Computed properties of LiScSTe (P3m1)

LiScSTe was modelled from LiLuSTe (P3m1; itself a constructed crystal) by replacing Lu by Sc.

The geometry is from HSE06 (our DFT code, 420 eV cutoff) under symmetry constraints. Values from r2SCAN (our DFT code), LDA+SOC (our DFT code) and the machine-learned potential MACE-MPA-0 follow a separate relaxation.

Computing times, on virtual CPUs of a shared AMD EPYC server
Method | k-points | One run
HSE06 (our DFT code) | 9×9×4 | 66 s on 2 CPUs
r2SCAN (our DFT code) | 9×9×4 | 32 s on 1 CPU
LDA+SOC (our DFT code) | 9×9×4 | 29 s on 1 CPU
rSCAN (GPAW) | 9×9×4 | not given
mBEEF (VASP) | 9×9×4 | not given
HISS (our DFT code) | 6×6×3 | 42 s on 1 CPU
MACE-MPA-0 | n/a | under 1 s on 1 CPU
One run is the wall time to compute the 4-atom cell from scratch, at fixed geometry with those k-points, plus any analysis of its bands, orbitals and charges, which differs between methods. Semilocal runs correct the energies, forces and stresses of HISS (our DFT code) for a coarse k-mesh, and a single run's time leaves them out.

The formation energy's elemental references include the S8 molecule.

Property | HSE06 | r2SCAN | LDA+SOC | MACE-MPA-0
Band gap (eV) | 1.79 | 1.28 | 0.46 | n/a
Formation energy (eV/atom) | −1.631 | −1.656 | −1.498 | −1.448
Volume per atom (Å³) | 23.80 | 23.97 | 22.41 | 24.21
Bulk modulus (GPa) | n/a | n/a | n/a | 47
Harmonic-mean electron mass (m_e) | n/a | 1.377 | 1.186 | n/a
Harmonic-mean hole mass (m_e) | n/a | 0.34 | 0.24 | n/a
Shear modulus (GPa) | n/a | n/a | n/a | 19
Highest TO phonon at Γ (cm⁻¹) | 392 | 395 | 416 | 394

In HSE06 the gap is indirect.

At 0 K, HSE06 finds no imaginary vibration at the zone centre.

The crystal is trigonal, P3m1 (No. 156), with a = 3.992 Å, c = 6.898 Å. Its sites are Li 1a (0, 0, 0.993); S 1a (0, 0, 0.649); Te 1c (2/3, 1/3, 0.212); Sc 1b (1/3, 2/3, 0.479). Li has 1 S at 2.37 and 3 Te at 2.75 Å; Sc has 3 S at 2.59 and 3 Te at 2.95 Å.